Relaxed surfaces of Na4Zn3Se5 (Pnma)

Miller indices refer to the conventional cell with roughly a = 13.8 Å, b = 4.1 Å, c = 19.7 Å. A slab's termination, or an adsorbate's site, needn't be the most stable one. Unless it was free, the lattice is the bulk crystal's, which may come from another functional.

A (102) slab (32 Na, 40 Se and 24 Zn atoms), relaxed in r2SCAN with the first 52 atoms held:
96
Lattice="4.0838 0 0 0 33.5315 0 0 0 32.1331" pbc="T T F"
Na 1.021 8.712 11.936
Se 1.021 2.043 11.98
Se 3.063 31.571 12.24
Na 3.063 24.902 12.284
Se 1.021 6.017 12.676
Zn 1.021 27.476 13
Zn 3.063 19.597 13.078
Se 3.063 10.151 13.307
Zn 1.021 22.993 13.309
Na 3.063 16.011 13.507
Se 1.021 13.739 13.607
Zn 1.021 31.171 13.597
Na 3.063 0.705 13.688
Se 1.021 18.315 13.72
Zn 1.021 3.781 13.752
Se 3.063 21.843 14.134
Zn 3.063 12.404 14.203
Se 1.021 25.31 14.357
Se 1.021 29.065 14.831
Na 3.063 6.673 14.854
Se 3.063 3.598 15.174
Na 1.021 10.095 15.323
Se 1.021 32.926 15.439
Na 3.063 27.18 15.55
Na 3.063 30.834 15.737
Na 1.021 20.673 15.961
Na 3.063 24.09 16.172
Na 1.021 13.929 16.396
Na 1.021 17.584 16.583
Se 3.063 11.838 16.694
Na 3.063 1.137 16.81
Se 1.021 7.634 16.959
Na 1.021 4.56 17.279
Se 3.063 15.699 17.302
Se 3.063 19.453 17.776
Zn 1.021 32.359 17.93
Se 1.021 22.92 17.999
Zn 3.063 7.451 18.381
Na 1.021 10.527 18.445
Se 3.063 26.448 18.413
Zn 3.063 13.592 18.536
Se 3.063 31.025 18.526
Na 1.021 28.753 18.626
Se 1.021 1.081 18.826
Zn 3.063 21.771 18.824
Zn 3.063 17.288 19.133
Zn 1.021 25.166 19.055
Se 3.063 5.216 19.457
Na 1.021 19.862 19.849
Se 1.021 13.193 19.894
Na 3.063 2.52 20.197
Se 3.063 9.189 20.153
Na 1.021 32.385 7.701
Na 1.021 2.565 8.336
Na 1.021 9.676 8.605
Se 3.063 0.573 8.711
Na 1.021 6.279 8.934
Se 1.021 29.934 9.047
Se 3.063 4.388 9.36
Na 1.021 27.066 9.654
Se 3.063 8.174 9.785
Se 1.021 11.949 10.088
Zn 3.063 29.883 10.413
Zn 3.063 2.258 10.575
Se 3.063 15.465 10.612
Se 3.063 19.881 10.572
Zn 1.021 21.232 10.606
Na 1.021 32.908 10.631
Na 1.021 17.605 10.748
Se 1.021 23.529 10.897
Zn 3.063 11.101 11.097
Zn 1.021 14.245 11.132
Zn 3.063 6.004 11.201
Se 3.063 27.632 11.562
Se 1.021 17.132 20.571
Zn 1.021 5.228 20.932
Zn 1.021 0.131 21.036
Zn 3.063 30.518 21.001
Se 3.063 21.235 21.236
Na 3.063 27.159 21.385
Na 3.063 11.856 21.502
Zn 3.063 23.532 21.527
Se 1.021 29.299 21.521
Zn 1.021 8.974 21.558
Se 1.021 24.882 21.561
Zn 1.021 14.881 21.72
Se 3.063 32.815 22.045
Se 1.021 3.058 22.348
Na 3.063 17.698 22.479
Se 1.021 6.844 22.773
Se 3.063 14.83 23.086
Na 3.063 4.953 23.199
Se 1.021 10.659 23.422
Na 3.063 1.556 23.528
Na 3.063 8.667 23.797
Na 3.063 12.379 24.432

A (001) slab (16 Na, 20 Se and 12 Zn atoms), relaxed in r2SCAN:
48
Lattice="4.0838 0 0 0 13.6723 0 0 0 34.1803" pbc="T T F"
Se 1.021 11.565 7.421
Na 3.063 13.567 7.534
Zn 1.021 9.545 8.521
Se 1.021 1.411 9.098
Na 3.063 3.35 9.167
Se 3.063 8.36 9.256
Zn 1.021 12.612 9.603
Na 1.021 6.765 10.856
Se 3.063 12.071 10.997
Na 3.063 1.286 11.32
Zn 3.063 9.644 11.427
Se 3.063 4.697 11.771
Se 1.021 9.007 12.74
Zn 1.021 3.985 13.045
Na 1.021 12.203 13.126
Se 1.021 1.56 13.502
Na 3.063 7.034 13.913
Zn 3.063 1.108 14.843
Se 1.021 5.2 15.215
Se 3.063 12.287 15.343
Na 1.021 10.093 15.462
Zn 3.063 4.463 16.486
Na 1.021 0.141 16.788
Se 3.063 2.109 17.069
Se 3.063 8.945 17.112
Na 1.021 6.977 17.392
Zn 3.063 11.299 17.694
Na 1.021 3.256 18.718
Se 3.063 5.451 18.837
Se 1.021 12.036 18.965
Zn 3.063 7.944 19.337
Na 3.063 0.198 20.267
Se 1.021 8.396 20.678
Na 1.021 5.367 21.055
Zn 1.021 10.821 21.135
Se 1.021 2.171 21.441
Se 3.063 11.533 22.409
Zn 3.063 2.808 22.753
Na 3.063 8.122 22.861
Se 3.063 5.234 23.183
Na 1.021 13.601 23.324
Zn 1.021 5.775 24.578
Se 3.063 1.524 24.924
Na 3.063 10.186 25.014
Se 1.021 8.247 25.083
Zn 1.021 2.709 25.659
Na 3.063 6.731 26.647
Se 1.021 4.729 26.759

A (011) slab (48 Na, 60 Se and 36 Zn atoms), relaxed in r2SCAN:
144
Lattice="13.6723 0 0 0 19.832 0 0 0 26.6816" pbc="T T F"
Na 9.49 6.463 6.846
Na 11.019 16.379 6.846
Na 1.274 7.081 7.432
Na 5.562 16.997 7.432
Se 12.096 7.152 7.796
Se 8.413 17.068 7.796
Se 8.353 8.799 8.059
Se 12.156 18.715 8.059
Na 4.771 9.052 8.34
Se 1.937 9.701 8.335
Na 2.065 18.968 8.34
Se 4.9 19.617 8.335
Se 12.276 3.111 8.843
Se 2.221 4.778 8.844
Zn 10.63 8.78 8.754
Se 8.233 13.027 8.843
Se 4.615 14.694 8.844
Zn 9.879 18.696 8.754
Na 7.048 1.7 8.877
Na 13.461 11.616 8.877
Zn 0.921 2.831 9.095
Se 8.921 4.839 9.1
Zn 5.915 12.747 9.095
Se 11.587 14.755 9.1
Zn 11.348 5.353 9.281
Zn 9.16 15.269 9.281
Zn 4.411 4.513 9.629
Zn 7.896 7.005 9.614
Zn 2.425 14.429 9.629
Zn 12.612 16.921 9.614
Se 5.425 6.666 9.684
Se 1.412 16.582 9.684
Na 0.003 8.296 10.143
Na 6.833 18.212 10.143
Na 12.277 0.601 10.418
Na 8.232 10.517 10.418
Se 9.075 0.259 10.544
Zn 4.109 0.559 10.461
Se 11.434 10.175 10.544
Zn 2.727 10.475 10.461
Se 1.64 1.021 10.558
Se 5.197 10.937 10.558
Se 5.267 2.737 10.994
Na 10.168 2.968 10.951
Se 1.569 12.653 10.994
Na 10.341 12.884 10.951
Na 0.125 4.341 11.232
Na 6.711 14.257 11.232
Na 7.106 4.873 11.398
Na 13.402 14.789 11.398
Na 3.17 6.323 11.646
Na 3.666 16.239 11.646
Se 11.951 6.282 11.688
Se 8.557 16.198 11.688
Se 8.375 7.914 12.052
Se 12.133 17.83 12.052
Na 5.452 8.428 12.21
Zn 10.775 8.401 12.219
Na 1.384 18.344 12.21
Zn 9.733 18.317 12.219
Se 2.115 8.91 12.296
Se 4.721 18.826 12.296
Na 7.009 0.989 12.8
Zn 1.129 1.958 12.829
Na 13.499 10.905 12.8
Zn 5.707 11.874 12.829
Se 12.313 2.373 12.95
Se 8.196 12.289 12.95
Zn 4.491 3.597 13.243
Se 2.121 4.18 13.248
Zn 2.346 13.513 13.243
Se 4.715 14.096 13.248
Se 8.957 4.054 13.434
Zn 11.327 4.638 13.439
Se 11.551 13.97 13.434
Zn 9.182 14.554 13.439
Se 5.477 5.861 13.732
Se 1.359 15.777 13.732
Zn 7.965 6.276 13.853
Na 0.173 7.246 13.881
Zn 12.543 16.192 13.853
Na 6.663 17.162 13.881
Se 11.557 9.241 14.386
Se 8.952 19.157 14.386
Zn 2.897 9.75 14.463
Na 8.22 9.722 14.471
Na 12.288 19.638 14.471
Zn 3.939 19.666 14.463
Se 1.539 0.32 14.63
Se 5.297 10.236 14.63
Na 10.007 1.911 15.035
Se 5.115 1.952 14.994
Na 10.502 11.827 15.035
Se 1.721 11.868 14.994
Na 0.27 3.362 15.284
Na 6.566 13.278 15.284
Na 6.961 3.893 15.45
Na 13.547 13.809 15.45
Na 3.331 5.266 15.73
Se 12.103 5.497 15.688
Na 3.505 15.182 15.73
Se 8.405 15.413 15.688
Se 8.476 7.213 16.124
Se 2.238 7.975 16.138
Se 12.033 17.129 16.124
Se 4.598 17.891 16.138
Zn 10.945 7.675 16.221
Zn 9.563 17.591 16.221
Na 5.441 7.633 16.263
Na 1.395 17.549 16.263
Na 13.669 9.854 16.539
Na 6.839 19.77 16.539
Se 12.261 1.569 16.997
Se 8.248 11.485 16.997
Zn 1.06 1.229 17.068
Zn 11.248 3.721 17.053
Zn 5.776 11.145 17.068
Zn 9.261 13.637 17.053
Zn 4.512 2.881 17.401
Zn 2.324 12.797 17.401
Se 2.085 3.395 17.582
Zn 7.757 5.404 17.587
Se 4.751 13.311 17.582
Zn 12.751 15.32 17.587
Se 9.057 3.456 17.837
Se 5.44 5.123 17.839
Na 0.211 6.534 17.804
Se 11.451 13.372 17.837
Se 1.396 15.039 17.839
Na 6.625 16.45 17.804
Zn 3.042 9.37 17.928
Zn 3.794 19.286 17.928
Se 11.736 8.449 18.347
Na 8.901 9.099 18.342
Se 8.773 18.365 18.347
Na 11.607 19.015 18.342
Se 5.32 9.351 18.623
Se 1.516 19.267 18.623
Se 5.26 1.082 18.885
Se 1.577 10.998 18.885
Na 8.11 1.154 19.249
Na 12.399 11.07 19.249
Na 2.654 1.771 19.835
Na 4.182 11.687 19.835

A (015) slab (64 Na, 80 Se and 48 Zn atoms), relaxed in r2SCAN with the first 68 atoms held:
192
Lattice="13.6723 0 0 0 28.1702 0 0 0 26.5212" pbc="T T F"
Na 6.676 1.118 11.397
Zn 4.457 9.591 11.421
Na 0.16 15.203 11.397
Zn 2.379 23.676 11.421
Na 3.222 12.622 11.645
Na 3.614 26.707 11.645
Se 2.101 9.987 11.837
Se 12.037 12.761 11.792
Se 4.735 24.072 11.837
Se 8.472 26.846 11.792
Se 5.201 7.244 11.916
Se 8.937 10.019 11.871
Se 1.636 21.33 11.916
Se 11.571 24.104 11.871
Na 10.058 7.384 12.062
Na 10.45 21.469 12.062
Na 6.996 4.803 12.31
Zn 11.293 10.414 12.287
Na 13.513 18.888 12.31
Zn 9.215 24.499 12.287
Se 8.998 2.523 12.876
Se 11.51 16.608 12.876
Zn 1.098 5.493 13.037
Na 0.134 8.31 13.037
Se 8.394 13.954 13.047
Zn 5.738 19.578 13.037
Na 6.702 22.395 13.037
Se 12.115 28.039 13.047
Se 5.437 11.217 13.132
Se 1.399 25.302 13.132
Zn 4 2.789 13.156
Na 12.218 2.842 13.211
Zn 2.836 16.874 13.156
Na 8.291 16.927 13.211
Na 1.455 0.118 13.31
Na 5.382 14.203 13.31
Zn 9.672 0.171 13.365
Se 12.274 5.828 13.39
Zn 10.837 14.256 13.365
Se 8.235 19.913 13.39
Se 1.558 3.091 13.474
Na 6.97 8.735 13.484
Zn 7.934 11.552 13.484
Se 5.279 17.176 13.474
Na 13.538 22.82 13.484
Zn 12.574 25.637 13.484
Se 4.674 0.437 13.645
Se 2.162 14.522 13.645
Zn 4.457 6.631 14.235
Na 0.16 12.243 14.211
Zn 2.379 20.716 14.235
Na 6.676 26.328 14.211
Na 3.222 9.662 14.459
Na 3.614 23.747 14.459
Se 12.037 9.801 14.605
Se 8.472 23.886 14.605
Se 5.201 4.284 14.729
Se 2.101 7.026 14.65
Se 8.937 7.059 14.684
Se 1.636 18.37 14.729
Se 4.735 21.112 14.65
Se 11.571 21.144 14.684
Na 10.058 4.424 14.876
Na 10.45 18.509 14.876
Na 6.996 1.842 15.124
Zn 11.293 7.454 15.1
Na 13.513 15.928 15.124
Zn 9.215 21.539 15.1
Na 11.206 13.95 6.99
Na 9.302 28.035 6.99
Se 12.375 11.38 7.162
Se 8.134 25.465 7.162
Zn 1.002 11.081 7.436
Zn 5.834 25.166 7.436
Na 12.524 8.638 7.594
Na 7.985 22.723 7.594
Se 1.672 8.777 7.76
Se 5.164 22.862 7.76
Se 4.9 6.214 8.13
Se 1.936 20.299 8.13
Zn 3.956 8.34 8.217
Zn 2.88 22.425 8.217
Se 2.224 12.873 8.416
Se 4.612 26.958 8.416
Na 3.803 1.399 8.945
Na 6.878 4.182 8.891
Zn 4.439 12.305 8.945
Se 9.023 13.212 8.873
Na 3.033 15.484 8.945
Na 13.63 18.268 8.891
Zn 2.397 26.39 8.945
Se 11.486 27.297 8.873
Se 8.282 1.655 9.031
Se 12.227 15.74 9.031
Se 5.362 10.1 9.11
Se 1.474 24.185 9.11
Na 10.423 10.806 9.344
Na 10.086 24.891 9.344
Na 7.074 7.561 9.671
Na 13.435 21.646 9.671
Zn 10.982 13.953 9.956
Zn 9.526 28.038 9.956
Se 1.448 0.106 10.148
Na 0.155 11.404 10.114
Se 5.388 14.191 10.148
Na 6.681 25.489 10.114
Se 9.033 5.512 10.192
Zn 1.122 8.428 10.192
Se 11.476 19.597 10.192
Zn 5.714 22.513 10.192
Se 12.123 2.887 10.26
Zn 3.953 5.716 10.328
Se 8.385 16.972 10.26
Zn 2.883 19.801 10.328
Zn 12.603 0.579 10.494
Zn 9.687 3.167 10.508
Na 12.107 5.697 10.452
Se 12.294 8.812 10.491
Zn 7.906 14.664 10.494
Zn 10.821 17.252 10.508
Na 8.402 19.782 10.452
Se 8.214 22.897 10.491
Na 1.319 3.112 10.595
Na 7.129 11.801 10.616
Na 5.517 17.197 10.595
Na 13.379 25.886 10.616
Se 1.524 6.04 10.653
Se 5.312 20.125 10.653
Se 4.624 3.372 10.83
Se 2.212 17.457 10.83
Se 11.46 13.673 15.691
Se 9.048 27.758 15.691
Na 0.293 5.244 15.905
Se 8.36 11.005 15.868
Na 8.156 13.933 15.926
Na 6.543 19.329 15.905
Se 12.148 25.091 15.868
Na 12.353 28.018 15.926
Zn 1.07 2.381 16.027
Se 5.458 8.234 16.03
Zn 2.851 13.878 16.013
Zn 5.766 16.466 16.027
Se 1.378 22.319 16.03
Zn 3.985 27.963 16.013
Na 5.27 11.349 16.07
Na 1.566 25.434 16.07
Zn 10.789 11.33 16.193
Zn 9.719 25.415 16.193
Se 1.549 0.073 16.261
Zn 7.958 8.617 16.329
Se 2.197 11.534 16.329
Se 5.287 14.158 16.261
Zn 12.55 22.702 16.329
Se 4.639 25.619 16.329
Se 12.224 2.854 16.373
Na 6.991 5.641 16.407
Se 8.284 16.939 16.373
Na 13.517 19.726 16.407
Zn 4.146 3.093 16.565
Zn 2.69 17.178 16.565
Na 0.238 9.485 16.85
Na 6.599 23.57 16.85
Na 3.587 6.239 17.177
Na 3.249 20.324 17.177
Se 12.198 6.945 17.411
Se 8.31 21.031 17.411
Se 5.391 1.305 17.49
Se 1.446 15.39 17.49
Na 9.869 1.561 17.576
Se 2.187 3.833 17.648
Zn 11.275 4.74 17.576
Na 0.042 12.863 17.631
Na 10.64 15.646 17.576
Se 4.65 17.918 17.648
Zn 9.233 18.826 17.576
Na 6.794 26.948 17.631
Se 9.06 4.173 18.106
Se 11.448 18.258 18.106
Zn 10.792 8.705 18.304
Zn 9.716 22.79 18.304
Se 11.736 10.831 18.391
Se 8.773 24.916 18.391
Se 8.508 8.268 18.761
Se 12.001 22.353 18.761
Na 5.687 8.408 18.927
Na 1.149 22.493 18.927
Zn 7.838 5.964 19.085
Zn 12.671 20.049 19.085
Se 5.539 5.665 19.359
Se 1.297 19.75 19.359
Na 4.37 3.095 19.531
Na 2.466 17.18 19.531
